Relaxed point defects in RbKSnO3 (C2/c)

Each is one defect in a periodic cell, named by the atoms that it adds and removes. Nearby atoms may have rearranged, and its site needn't be the most stable one. Unless it was free, the lattice is the bulk crystal's, which may come from another functional.

O in place of one Rb atom (K12O37Rb11Sn12, charge -1), loosely relaxed in r2SCAN:
72
Lattice="1.9941 0 -11.3452 -8.4836 -6.2539 -5.5901 -8.4836 6.2539 -5.5901" pbc="T T T"
O -14.144 0.273 -19.649
Rb -9.615 -3.1 -18.318
Sn -9.4 0.692 -18.305
O -9.174 2.61 -18.261
K -12.491 -1.128 -18.185
O -8.508 -0.475 -16.91
O -10.956 0.637 -16.857
O -14.701 -0.62 -16.838
O -10.403 -2.471 -15.568
Sn -10.048 -0.566 -15.483
K -6.761 1.053 -15.486
K -13.207 1.212 -15.531
Rb -9.855 3.181 -15.465
O -6.883 3.651 -15.466
Sn -6.769 5.592 -15.474
O -5.009 -0.479 -14.085
O -8.905 0.382 -14.093
O -2.548 0.629 -14.109
O -11.52 -0.202 -14.009
O -15.261 0.383 -14.031
K -7.242 -1.324 -12.921
K -0.986 -1.114 -12.757
Rb -10.697 -3.168 -12.669
Rb -4.004 -3.137 -12.697
Sn -4.122 0.677 -12.686
O -4.33 2.6 -12.716
Rb -7.254 3.063 -12.653
Sn -7.137 -5.643 -12.598
Sn -10.367 0.708 -12.614
O -10.2 2.643 -12.569
K -13.539 -1.032 -12.549
O -6.781 -3.771 -12.264
O -9.464 -0.547 -11.284
O -3.016 -0.284 -11.281
O -5.651 0.259 -11.266
O 0.723 0.386 -11.331
O -15.723 -0.537 -11.181
O -11.903 0.623 -11.154
O -11.335 -2.531 -9.946
K -1.333 1.282 -9.903
Rb -4.765 3.188 -9.891
Rb -7.492 -2.838 -9.758
Sn -11.011 -0.625 -9.814
Sn -4.505 -0.603 -9.824
K -7.774 0.989 -9.837
K -14.231 1.294 -9.831
O -7.753 3.559 -9.799
Sn -7.759 5.501 -9.826
O -4.292 -2.525 -9.697
Rb -10.741 3.184 -9.732
O -3.58 0.614 -8.485
O -6.054 -0.475 -8.362
O -12.505 -0.265 -8.359
O 0.217 -0.283 -8.446
O -9.875 0.272 -8.391
O -8.882 -3.781 -7.543
K -1.917 -1.032 -7.095
O -5.237 2.663 -7.061
Sn -8.261 -5.717 -6.991
Sn -5.111 0.726 -7.016
Rb -8.248 3.043 -6.957
Rb -4.769 -3.117 -6.91
K -8.277 -1.254 -6.748
O -7.615 -3.741 -6.62
O -3.966 -0.206 -5.631
O -0.238 0.392 -5.609
O -6.573 0.422 -5.532
Sn -5.44 -0.567 -4.15
Rb -5.723 3.227 -4.188
K -2.272 1.229 -4.092
O -5.062 -2.462 -4.032
O -0.781 -0.593 -2.77

O in place of one Rb atom (K12O37Rb11Sn12, charge -3), loosely relaxed in r2SCAN:
72
Lattice="1.9941 0 -11.3452 -8.4836 -6.2539 -5.5901 -8.4836 6.2539 -5.5901" pbc="T T T"
O -14.272 0.524 -19.685
Rb -9.581 -3.16 -18.337
K -12.581 -1.057 -18.341
Sn -9.316 0.671 -18.251
O -8.77 2.493 -17.92
O -8.493 -0.621 -16.912
O -14.718 -0.406 -16.895
O -10.927 0.569 -16.844
O -10.212 -2.565 -15.459
Sn -10.03 -0.633 -15.47
K -6.77 1.088 -15.521
K -13.138 1.175 -15.455
Rb -9.843 3.264 -15.454
Sn -6.73 5.69 -15.534
O -6.552 3.756 -15.442
K -7.065 -2.301 -14.898
O -2.72 0.573 -14.216
O -8.91 0.356 -14.112
O -5.182 -0.531 -13.99
O -11.511 -0.302 -13.987
O -15.248 0.43 -14.036
K -1.082 -1.233 -12.834
Sn -7.33 -5.607 -12.665
Sn -4.15 0.652 -12.734
O -4.224 2.615 -12.658
Rb -7.154 3.013 -12.669
O -7.452 -3.674 -12.634
Rb -10.497 -3.155 -12.613
Rb -4.473 -3.022 -12.625
Sn -10.349 0.663 -12.616
O -10.142 2.594 -12.584
K -13.579 -1.053 -12.473
O 0.619 0.363 -11.355
O -3.086 -0.387 -11.298
O -9.517 -0.553 -11.239
O -15.733 -0.164 -11.222
O -5.608 0.484 -11.181
O -11.931 0.648 -11.176
Rb -7.784 -2.667 -10.056
O -11.376 -2.508 -9.907
K -7.79 1.017 -9.894
K -1.434 1.148 -9.907
O -4.49 -2.537 -9.753
Sn -11.073 -0.594 -9.805
Sn -4.576 -0.586 -9.82
Rb -4.641 3.137 -9.837
O -7.565 3.609 -9.835
Sn -7.726 5.548 -9.83
K -14.175 1.582 -9.715
Rb -10.63 3.139 -9.681
O 0.19 -0.449 -8.493
O -6.113 -0.411 -8.373
O -9.878 0.275 -8.411
O -3.565 0.488 -8.428
O -12.503 -0.155 -8.327
O -8.916 -3.806 -7.67
Sn -8.4 -5.578 -7.094
K -1.976 -1.134 -7.062
Rb -4.963 -3.157 -6.973
O -5.041 2.609 -7.034
K -8.21 -1.328 -6.867
Sn -5.122 0.651 -6.92
Rb -8.05 3.094 -6.927
O -4.116 -0.585 -5.667
O -0.34 0.309 -5.616
O -6.556 0.573 -5.466
O -6.809 -2.368 -5.011
Rb -5.663 3.014 -4.157
Sn -5.66 -0.954 -4.149
K -2.455 1.102 -4.114
O -4.59 -2.38 -3.229
O -0.761 -0.667 -2.796

O in place of one Rb atom (K12O37Rb11Sn12, charge -2, atomic moments summing to 0.8 μB), loosely relaxed in r2SCAN:
72
Lattice="1.9941 0 -11.3452 -8.4836 -6.2539 -5.5901 -8.4836 6.2539 -5.5901" pbc="T T T"
O -14.278 0.523 -19.692
Rb -9.558 -3.141 -18.323
K -12.586 -1.055 -18.332
Sn -9.31 0.647 -18.253
O -8.861 2.514 -18.025
O -8.457 -0.594 -16.885
O -14.731 -0.419 -16.903
O -10.916 0.547 -16.846
O -10.162 -2.566 -15.452
Sn -10.019 -0.631 -15.456
K -13.144 1.148 -15.457
K -6.804 1.144 -15.516
Rb -9.875 3.255 -15.476
Sn -6.75 5.675 -15.526
O -6.556 3.745 -15.433
K -7.105 -2.248 -14.826
O -2.683 0.574 -14.189
O -8.902 0.365 -14.099
O -5.163 -0.459 -14.033
O -11.504 -0.312 -13.981
O -15.265 0.401 -14.037
K -1.105 -1.248 -12.884
Sn -7.33 -5.601 -12.67
Sn -4.157 0.671 -12.7
Rb -7.182 3.017 -12.669
O -7.423 -3.664 -12.627
Rb -10.471 -3.145 -12.618
Rb -4.528 -3.019 -12.638
Sn -10.347 0.66 -12.613
O -10.202 2.601 -12.59
O -4.198 2.623 -12.649
K -13.579 -1.05 -12.482
O 0.593 0.289 -11.379
O -3.093 -0.42 -11.32
O -9.5 -0.544 -11.235
O -15.745 -0.191 -11.214
O -5.609 0.467 -11.179
O -11.923 0.638 -11.161
Rb -7.794 -2.702 -10.022
O -11.355 -2.52 -9.915
K -7.779 0.999 -9.876
K -1.436 1.139 -9.926
O -7.616 3.597 -9.855
O -4.492 -2.56 -9.758
Sn -11.046 -0.61 -9.802
Sn -4.579 -0.613 -9.825
Rb -4.643 3.176 -9.84
Sn -7.74 5.539 -9.843
K -14.167 1.43 -9.724
Rb -10.612 3.112 -9.708
O 0.179 -0.446 -8.489
O -6.105 -0.442 -8.357
O -9.851 0.225 -8.383
O -3.574 0.482 -8.444
O -12.488 -0.189 -8.328
O -8.859 -3.793 -7.562
Sn -8.408 -5.614 -7.091
K -1.969 -1.11 -7.052
Rb -4.858 -3.172 -6.958
Sn -5.117 0.677 -6.961
O -5.079 2.624 -7.049
Rb -8.09 3.106 -6.937
K -8.17 -1.351 -6.806
O -4.116 -0.494 -5.637
O -0.337 0.339 -5.616
O -6.592 0.571 -5.502
O -6.637 -2.392 -4.876
Sn -5.645 -0.742 -4.161
Rb -5.659 3.077 -4.159
K -2.405 1.16 -4.108
O -4.745 -2.418 -3.402
O -0.793 -0.662 -2.819

O in place of one K atom (K11O37Rb12Sn12, charge -1), loosely relaxed in r2SCAN:
72
Lattice="1.9941 0 -11.3452 -8.4836 -6.2539 -5.5901 -8.4836 6.2539 -5.5901" pbc="T T T"
O -14.195 0.69 -19.697
Rb -9.446 -3.179 -18.368
K -12.652 -1.153 -18.396
O -9.492 2.543 -18.407
Sn -9.433 0.603 -18.339
O -8.466 -0.57 -17.01
O -14.685 -0.345 -16.899
O -10.967 0.389 -16.89
O -6.704 2.913 -15.832
Rb -6.738 -2.874 -15.49
O -9.909 -2.634 -15.464
Sn -9.922 -0.697 -15.513
Rb -9.517 2.982 -15.507
Sn -6.784 5.918 -15.467
K -13.025 1.099 -15.409
O -6.827 4.022 -14.846
O -2.52 0.411 -14.177
O -5.023 -0.552 -14.064
O -8.966 0.433 -14.141
O -11.466 -0.549 -14.031
O -15.174 0.342 -14.033
K -0.908 -1.168 -12.752
K -7.242 -1.006 -12.773
Rb -7.174 2.478 -12.75
Rb -10.344 -3.206 -12.653
Rb -4.058 -3.225 -12.693
Sn -10.467 0.613 -12.691
Sn -4.041 0.589 -12.72
O -10.542 2.553 -12.717
Sn -7.239 -5.442 -12.611
O -7.283 -3.513 -12.589
O -3.98 2.531 -12.643
K -13.595 -1.203 -12.541
O -3.075 -0.564 -11.356
O 0.677 0.522 -11.383
O -9.366 -0.374 -11.29
O -5.576 0.438 -11.25
O -15.795 -0.476 -11.165
O -11.936 0.362 -11.199
K -1.544 1.131 -10.037
O -4.73 -2.643 -9.918
Sn -4.592 -0.717 -9.892
Rb -10.935 3.178 -9.883
Rb -4.56 3.195 -9.86
O -7.707 3.634 -9.944
Sn -7.72 5.571 -9.877
Rb -7.708 -2.982 -9.795
O -10.678 -2.603 -9.769
Sn -10.861 -0.677 -9.818
K -14.025 1.088 -9.804
K -7.714 1.079 -9.816
O 0.178 -0.049 -8.506
O -3.535 0.341 -8.519
O -12.407 -0.511 -8.386
O -6.09 -0.462 -8.412
O -9.878 0.453 -8.441
Rb -5.077 -3.178 -7.058
K -1.803 -1.158 -7.14
Rb -8.314 2.817 -7.107
Sn -8.222 -5.614 -7.047
O -8.092 -3.681 -6.954
Sn -5.011 0.586 -7.033
O -4.986 2.528 -7.043
K -8.238 -1.07 -6.92
O -3.98 -0.525 -5.669
O -6.511 0.387 -5.592
O -0.27 0.465 -5.608
K -2.425 1.115 -4.253
O -5.494 -2.64 -4.217
Sn -5.541 -0.7 -4.203
Rb -5.961 2.965 -4.216
O -0.758 -0.469 -2.818

O in place of one K atom (K11O37Rb12Sn12, charge -3), loosely relaxed in r2SCAN:
72
Lattice="1.9941 0 -11.3452 -8.4836 -6.2539 -5.5901 -8.4836 6.2539 -5.5901" pbc="T T T"
O -14.219 0.747 -19.632
O -10.386 2.412 -19.203
K -12.628 -1.176 -18.379
Rb -9.31 -2.998 -18.236
Sn -9.364 0.984 -18.24
O -8.309 2.387 -17.268
O -8.473 -0.532 -16.937
O -14.648 -0.254 -16.82
O -10.94 0.582 -16.775
Rb -6.92 -3.029 -15.509
Sn -9.947 -0.654 -15.517
O -9.962 -2.606 -15.4
K -13.024 1.158 -15.361
Rb -10.131 3.15 -15.395
Sn -6.543 5.73 -15.419
Rb -6.795 1.491 -15.187
O -5.804 3.981 -15.115
O -2.451 0.154 -14.107
O -11.515 -0.537 -14.007
O -5.045 -0.416 -13.973
O -9.007 0.368 -14.024
O -15.24 0.644 -14.012
Rb -4.371 -3.178 -12.73
O -10.791 2.484 -12.665
Sn -7.281 -5.545 -12.622
O -7.494 -3.609 -12.597
Rb -10.375 -3.093 -12.6
K -0.817 -1.537 -12.64
K -13.666 -1.14 -12.615
K -7.235 -1.018 -12.613
Sn -10.522 0.554 -12.603
Sn -3.896 0.562 -12.618
O -3.549 2.461 -12.508
O 0.733 0.309 -11.254
O -3.022 -0.652 -11.228
O -9.367 -0.359 -11.197
O -15.601 -0.086 -11.174
O -5.466 0.492 -11.192
O -11.973 0.226 -11.124
K -7.675 1.274 -9.953
K -1.411 1.084 -9.942
Rb -4.478 3.186 -9.868
Rb -7.812 -2.993 -9.77
O -10.703 -2.591 -9.75
O -4.853 -2.587 -9.83
Sn -4.59 -0.672 -9.799
Rb -10.678 3.184 -9.804
Sn -7.635 5.65 -9.764
Sn -10.845 -0.637 -9.652
K -13.886 1.228 -9.582
O -7.336 3.759 -9.502
O 0.309 -0.416 -8.468
O -3.46 0.286 -8.416
O -9.82 0.623 -8.433
O -6.089 -0.27 -8.349
O -12.256 -0.565 -8.168
Sn -8.309 -5.513 -6.973
O -8.499 -3.585 -7.04
Rb -5.229 -3.285 -7
K -1.804 -1.256 -7.041
K -8.235 -0.939 -6.852
Sn -4.943 0.641 -6.941
O -4.715 2.567 -6.91
Rb -7.849 3.073 -6.743
O -4.036 -0.593 -5.602
O -0.295 0.32 -5.58
O -6.456 0.626 -5.467
O -6.172 -2.523 -4.518
Sn -5.623 -0.707 -4.17
K -2.391 1.07 -4.141
Rb -5.192 3.127 -4.033
O -0.723 -0.474 -2.753

O in place of one K atom (K11O37Rb12Sn12, charge -2, atomic moments summing to 0.8 μB), loosely relaxed in r2SCAN:
72
Lattice="1.9941 0 -11.3452 -8.4836 -6.2539 -5.5901 -8.4836 6.2539 -5.5901" pbc="T T T"
O -14.18 0.732 -19.609
O -10.265 2.44 -19.007
K -12.689 -1.238 -18.38
Rb -9.307 -3.062 -18.233
Sn -9.379 0.767 -18.238
O -8.468 2.428 -17.453
O -8.428 -0.524 -16.892
O -14.65 -0.283 -16.814
O -10.929 0.474 -16.798
Rb -6.869 -3.044 -15.505
Sn -9.941 -0.69 -15.464
O -9.903 -2.63 -15.374
K -13.022 1.13 -15.376
Rb -10.215 3.144 -15.415
Sn -6.532 5.768 -15.427
Rb -6.827 1.489 -15.276
O -5.874 3.968 -15.246
O -2.466 0.189 -14.101
O -11.497 -0.54 -13.984
O -5.074 -0.352 -14.003
O -9.011 0.416 -14.036
O -15.22 0.626 -14.018
Rb -4.401 -3.131 -12.716
O -10.78 2.516 -12.653
Sn -7.263 -5.544 -12.613
O -7.435 -3.603 -12.581
Rb -10.375 -3.161 -12.599
K -0.826 -1.382 -12.636
K -13.651 -1.112 -12.574
K -7.256 -1.007 -12.636
Sn -10.516 0.59 -12.597
Sn -3.925 0.582 -12.616
O -3.563 2.475 -12.486
O 0.754 0.352 -11.266
O -3.031 -0.641 -11.242
O -9.377 -0.364 -11.203
O -5.487 0.465 -11.195
O -15.567 0 -11.145
O -11.966 0.279 -11.102
K -1.411 1.076 -9.941
K -7.676 1.243 -9.945
Rb -4.513 3.186 -9.855
Rb -7.781 -2.992 -9.779
O -10.733 -2.614 -9.765
O -4.775 -2.601 -9.813
Sn -4.586 -0.675 -9.798
Rb -10.621 3.192 -9.78
Sn -7.643 5.643 -9.766
Sn -10.849 -0.67 -9.691
K -13.857 1.246 -9.521
O -7.414 3.737 -9.524
O 0.326 -0.386 -8.478
O -6.09 -0.301 -8.356
O -3.472 0.319 -8.423
O -9.854 0.548 -8.403
O -12.297 -0.588 -8.196
O -8.473 -3.562 -7.057
K -1.797 -1.223 -7.05
Sn -8.275 -5.488 -6.981
Rb -5.207 -3.273 -6.972
Sn -4.962 0.65 -6.956
K -8.205 -0.983 -6.872
O -4.78 2.582 -6.927
Rb -7.855 3.096 -6.788
O -4.045 -0.559 -5.602
O -0.287 0.337 -5.58
O -6.489 0.607 -5.492
O -6.064 -2.543 -4.402
Sn -5.624 -0.679 -4.169
K -2.385 1.061 -4.146
Rb -5.224 3.109 -4.036
O -0.713 -0.462 -2.737

O in place of one Sn atom (K12O37Rb12Sn11, charge -2, atomic moments summing to 1.7 μB), loosely relaxed in r2SCAN:
72
Lattice="1.9941 0 -11.3452 -8.4836 -6.2539 -5.5901 -8.4836 6.2539 -5.5901" pbc="T T T"
K -12.638 -1.001 -18.374
Rb -9.684 -3.147 -18.309
Sn -9.347 0.665 -18.301
O -9.159 2.602 -18.193
O -7.946 -5.154 -17.414
O -14.757 -0.596 -16.91
O -8.414 -0.548 -16.944
O -10.877 0.537 -16.881
O -7.146 4.704 -15.876
K -13.153 1.136 -15.69
O -10.296 -2.561 -15.593
O -6.897 3.466 -15.612
Rb -6.662 -3.309 -15.518
Sn -9.977 -0.654 -15.505
K -6.72 0.908 -15.481
Rb -9.911 3.246 -15.394
O -5.033 -0.564 -14.058
O -11.468 -0.255 -14.073
O -8.866 0.338 -14.108
O -15.185 0.443 -14.145
O -2.554 0.487 -14.118
O -5.445 -5.14 -13.513
O -7.921 -3.715 -12.92
O -4.324 2.593 -12.9
Sn -7.223 -5.565 -12.719
Rb -10.612 -3.208 -12.679
Rb -3.728 -3.104 -12.721
K -7.236 -1.262 -12.67
K -13.557 -1.05 -12.729
Sn -4.099 0.665 -12.718
Rb -7.275 3.211 -12.667
Sn -10.37 0.664 -12.648
O -10.249 2.601 -12.6
K -0.758 -0.995 -12.543
O -15.684 -0.607 -11.363
O -9.414 -0.487 -11.269
O -3 -0.266 -11.278
O -5.595 0.39 -11.253
O -11.912 0.494 -11.203
Rb -4.701 3.166 -9.972
O -4.438 -2.547 -9.888
K -7.733 1.04 -9.855
O -7.761 3.572 -9.864
Rb -7.748 -3.206 -9.848
O -11.049 -2.579 -9.81
Sn -10.952 -0.64 -9.819
Sn -4.504 -0.604 -9.847
K -14.324 1.083 -9.838
K -1.082 1.13 -9.766
Sn -7.726 5.54 -9.844
Rb -10.799 3.189 -9.724
O -3.525 0.497 -8.451
O -6.044 -0.455 -8.404
O -12.438 -0.312 -8.369
O -9.855 0.373 -8.43
O 0.277 -0.633 -8.278
O -5.205 2.615 -7.084
Rb -8.182 3.187 -7.075
Sn -8.204 -5.572 -6.954
Rb -4.874 -3.245 -7.024
K -8.203 -1.22 -6.991
Sn -5.076 0.681 -7.024
O -7.588 -3.684 -6.897
K -1.869 -1.048 -6.937
O -3.994 -0.281 -5.607
O -6.57 0.381 -5.545
O -0.239 0.495 -5.523
Rb -5.659 3.314 -4.304
O -5.264 -2.585 -4.155
Sn -5.479 -0.661 -4.165
K -2.312 1.116 -4.007
O -0.689 -0.578 -2.76

O in place of one Sn atom (K12O37Rb12Sn11, charge -4), loosely relaxed in r2SCAN:
72
Lattice="1.9941 0 -11.3452 -8.4836 -6.2539 -5.5901 -8.4836 6.2539 -5.5901" pbc="T T T"
Rb -9.796 -3.098 -18.39
K -12.616 -0.985 -18.361
O -9.443 2.612 -18.447
Sn -9.379 0.682 -18.311
O -7.937 -4.957 -17.587
O -8.584 -0.696 -17.033
O -14.758 -0.551 -16.927
O -10.92 0.57 -16.881
O -7.321 3.988 -15.971
O -7.199 2.504 -15.845
K -13.174 1.205 -15.71
O -10.512 -2.583 -15.584
Rb -6.587 -3.48 -15.521
Sn -10.099 -0.697 -15.523
K -6.737 0.258 -15.495
Rb -9.866 3.114 -15.5
O -15.148 0.482 -14.181
O -11.549 -0.177 -14.082
O -8.924 0.122 -14.095
O -4.881 -0.627 -13.967
O -2.458 0.472 -14.024
O -5.396 -5.102 -13.489
Rb -7.297 3.429 -13.141
O -4.286 2.609 -12.871
Sn -7.204 -5.446 -12.671
O -7.738 -3.528 -12.73
Rb -3.744 -3.036 -12.708
K -13.566 -1.072 -12.69
Sn -10.364 0.653 -12.657
Sn -4.03 0.688 -12.673
O -10.247 2.589 -12.672
Rb -10.489 -3.37 -12.559
K -7.158 -1.125 -12.575
K -0.547 -1.041 -12.279
O -15.562 -0.329 -11.313
O -9.326 -0.361 -11.236
O -2.957 -0.258 -11.224
O -11.87 0.444 -11.188
O -5.531 0.458 -11.204
Rb -4.839 3.197 -9.996
O -7.824 3.623 -9.987
O -4.476 -2.51 -9.876
K -1.147 1.188 -9.903
Rb -7.676 -3.13 -9.806
Sn -10.839 -0.611 -9.788
Sn -4.472 -0.573 -9.809
K -14.143 1.138 -9.763
K -7.677 1.143 -9.844
Rb -10.763 3.23 -9.773
Sn -7.727 5.575 -9.848
O -10.626 -2.532 -9.703
O -12.38 -0.384 -8.382
O -6.03 -0.421 -8.387
O -9.819 0.481 -8.395
O -3.519 0.531 -8.397
O 0.153 -0.254 -8.268
O -5.352 2.616 -7.062
Rb -8.41 3.11 -7.085
Sn -8.127 -5.488 -6.966
Rb -4.82 -3.252 -7.042
K -8.24 -1.226 -7.045
Sn -5.083 0.701 -6.971
O -7.473 -3.605 -6.914
K -1.824 -1.028 -6.917
O -3.887 -0.114 -5.542
O -6.53 0.206 -5.533
O -0.228 0.612 -5.449
Rb -6.604 3.523 -4.352
O -5.11 -2.556 -4.199
Sn -5.347 -0.64 -4.116
K -2.235 1.175 -3.817
O -0.622 -0.59 -2.703

O in place of one Sn atom (K12O37Rb12Sn11, charge -1, atomic moments summing to 0.9 μB), loosely relaxed in r2SCAN:
72
Lattice="1.9941 0 -11.3452 -8.4836 -6.2539 -5.5901 -8.4836 6.2539 -5.5901" pbc="T T T"
K -12.638 -1.013 -18.396
Rb -9.67 -3.151 -18.316
Sn -9.358 0.668 -18.31
O -9.181 2.606 -18.188
O -7.936 -5.186 -17.36
O -14.741 -0.575 -16.901
O -8.389 -0.494 -16.937
O -10.892 0.507 -16.886
O -10.167 -2.573 -15.566
K -13.126 1.11 -15.615
Rb -6.696 -3.248 -15.503
Sn -9.949 -0.65 -15.508
K -6.734 1.079 -15.506
O -6.777 3.758 -15.514
O -6.785 5.057 -15.506
Rb -9.897 3.219 -15.422
O -5.075 -0.507 -14.092
O -11.449 -0.324 -14.053
O -15.204 0.398 -14.11
O -8.879 0.404 -14.121
O -2.567 0.472 -14.146
O -5.48 -5.174 -13.61
O -7.865 -3.738 -12.853
O -4.291 2.594 -12.862
Sn -7.206 -5.599 -12.714
Rb -10.598 -3.169 -12.689
Rb -3.773 -3.133 -12.72
K -7.25 -1.228 -12.714
K -13.568 -1.071 -12.674
Sn -4.104 0.659 -12.724
K -0.81 -1.009 -12.597
Sn -10.385 0.67 -12.646
O -10.29 2.608 -12.612
Rb -7.258 3.115 -12.621
O -15.808 -0.674 -11.328
O -9.412 -0.479 -11.281
O -3.007 -0.294 -11.295
O -5.602 0.373 -11.264
O -11.931 0.485 -11.205
Rb -7.771 -3.178 -9.871
O -4.444 -2.571 -9.883
Sn -4.515 -0.629 -9.862
K -14.319 1.068 -9.876
Rb -4.635 3.177 -9.945
Sn -7.733 5.506 -9.851
O -10.996 -2.575 -9.798
Sn -10.942 -0.631 -9.823
K -7.73 1.019 -9.844
K -1.136 1.113 -9.768
Rb -10.842 3.185 -9.752
O -7.734 3.552 -9.835
O -3.54 0.501 -8.48
O 0.367 -0.683 -8.37
O -6.045 -0.476 -8.404
O -12.44 -0.319 -8.378
O -9.861 0.388 -8.43
O -5.176 2.608 -7.063
Rb -8.21 3.124 -7.054
Sn -8.23 -5.631 -6.986
Rb -4.916 -3.205 -7.02
K -8.217 -1.201 -6.983
K -1.899 -1.072 -7.04
Sn -5.079 0.67 -7.032
O -7.705 -3.72 -6.91
O -4.018 -0.351 -5.64
O -6.589 0.412 -5.56
O -0.258 0.382 -5.602
Rb -5.582 3.25 -4.265
O -5.352 -2.593 -4.164
Sn -5.522 -0.663 -4.188
K -2.347 1.102 -4.114
O -0.731 -0.558 -2.794

O in place of one Sn atom (K12O37Rb12Sn11, charge -3, atomic moments summing to 0.9 μB), loosely relaxed in r2SCAN:
72
Lattice="1.9941 0 -11.3452 -8.4836 -6.2539 -5.5901 -8.4836 6.2539 -5.5901" pbc="T T T"
Rb -9.778 -3.122 -18.36
K -12.637 -0.98 -18.374
Sn -9.382 0.678 -18.329
O -9.307 2.619 -18.302
O -7.945 -5.004 -17.524
O -8.505 -0.609 -17.006
O -14.762 -0.555 -16.927
O -10.915 0.543 -16.901
K -13.164 1.19 -15.694
O -7.095 4.329 -15.741
O -10.402 -2.579 -15.582
O -7.003 2.934 -15.639
Rb -6.633 -3.319 -15.514
Sn -10.045 -0.68 -15.53
K -6.733 0.547 -15.493
Rb -9.837 3.26 -15.439
O -15.2 0.524 -14.195
O -11.508 -0.208 -14.099
O -8.893 0.221 -14.114
O -2.511 0.458 -14.072
O -4.956 -0.616 -14.003
O -5.444 -5.121 -13.55
O -7.87 -3.644 -12.882
O -4.291 2.601 -12.866
K -13.575 -1.06 -12.783
Rb -7.26 3.289 -12.786
Sn -7.236 -5.53 -12.739
Rb -3.729 -3.108 -12.722
Sn -10.367 0.656 -12.663
Sn -4.066 0.674 -12.694
Rb -10.57 -3.283 -12.619
K -7.201 -1.223 -12.611
O -10.242 2.59 -12.64
K -0.677 -0.979 -12.436
O -15.66 -0.567 -11.429
O -9.352 -0.4 -11.257
O -2.969 -0.226 -11.234
O -11.902 0.422 -11.223
O -5.566 0.42 -11.23
Rb -4.738 3.167 -9.97
O -4.427 -2.514 -9.883
K -14.291 1.09 -9.891
O -7.767 3.616 -9.897
Sn -7.74 5.581 -9.857
Rb -7.735 -3.196 -9.838
Sn -10.878 -0.617 -9.808
Sn -4.484 -0.577 -9.821
K -7.699 1.107 -9.836
K -1.078 1.151 -9.823
O -10.699 -2.543 -9.699
Rb -10.783 3.206 -9.741
O -6.041 -0.44 -8.393
O -12.423 -0.342 -8.406
O -9.844 0.461 -8.417
O -3.537 0.542 -8.414
O 0.193 -0.515 -8.269
K -8.244 -1.272 -7.056
Rb -8.303 3.22 -7.074
Sn -8.165 -5.525 -6.96
Rb -4.805 -3.203 -7.034
Sn -5.095 0.681 -6.98
O -5.297 2.609 -7.021
K -1.872 -1.048 -6.926
O -7.444 -3.674 -6.795
O -3.951 -0.228 -5.574
O -6.573 0.245 -5.539
O -0.25 0.558 -5.514
Rb -6.174 3.49 -4.326
O -5.156 -2.598 -4.146
Sn -5.416 -0.683 -4.137
K -2.305 1.156 -3.948
O -0.684 -0.558 -2.754

O in place of one Sn atom (K12O37Rb12Sn11, charge +1, atomic moments summing to 0.8 μB), loosely relaxed in r2SCAN:
72
Lattice="1.9941 0 -11.3452 -8.4836 -6.2539 -5.5901 -8.4836 6.2539 -5.5901" pbc="T T T"
K -12.65 -1.014 -18.459
Rb -9.544 -3.093 -18.355
Sn -9.379 0.614 -18.337
O -9.386 2.556 -18.323
O -8.317 -0.411 -16.93
O -10.901 0.338 -16.914
O -14.711 -0.563 -16.838
O -7.185 4.043 -15.888
O -6.947 5.34 -15.748
K -13.036 1.116 -15.582
Rb -6.696 -3.043 -15.465
O -9.839 -2.609 -15.484
Sn -9.842 -0.662 -15.495
K -6.722 1.241 -15.532
Rb -10.027 3.167 -15.497
O -2.584 0.5 -14.177
O -11.366 -0.406 -14.07
O -5.114 -0.411 -14.123
O -15.2 0.501 -14.103
O -8.848 0.498 -14.134
O -5.611 -5.088 -13.639
O -4.295 2.659 -12.906
Rb -3.884 -3 -12.751
K -0.958 -1.158 -12.788
Sn -4.116 0.725 -12.751
O -7.437 -3.669 -12.704
Rb -10.495 -3.185 -12.687
K -13.46 -1.09 -12.736
K -7.226 -1.079 -12.695
Sn -10.375 0.682 -12.669
O -10.398 2.623 -12.675
Sn -7.219 -5.628 -12.552
Rb -7.312 3.064 -12.64
O -15.511 -0.547 -11.305
O -9.373 -0.441 -11.302
O -3.013 -0.269 -11.35
O -5.587 0.463 -11.262
O -11.899 0.482 -11.207
O 0.799 -0.125 -11.057
Rb -4.519 3.202 -9.972
O -10.908 -2.597 -9.872
O -4.47 -2.556 -9.928
Sn -4.524 -0.613 -9.898
O -7.829 3.601 -9.874
Rb -7.814 -3.068 -9.782
Sn -10.895 -0.653 -9.847
K -7.711 1.043 -9.82
K -14.137 1.116 -9.767
K -1.259 1.068 -9.808
Rb -10.898 3.111 -9.813
Sn -7.735 5.532 -9.8
O -3.527 0.479 -8.502
O -6.04 -0.502 -8.414
O -12.409 -0.448 -8.394
O -9.85 0.37 -8.433
O 0.258 -0.57 -8.23
O -5.147 2.627 -7.161
Rb -4.932 -3.191 -7.071
Sn -5.083 0.692 -7.071
Rb -8.205 3.009 -7.101
Sn -8.113 -5.738 -6.961
K -8.207 -1.217 -6.96
K -1.964 -1.09 -6.976
O -8.614 -3.873 -6.881
O -4.05 -0.319 -5.646
O -6.612 0.503 -5.611
O -0.247 0.46 -5.543
O -5.573 -2.537 -4.299
Rb -5.434 3.258 -4.322
Sn -5.585 -0.592 -4.231
K -2.355 1.107 -4.103
O -0.717 -0.562 -2.694
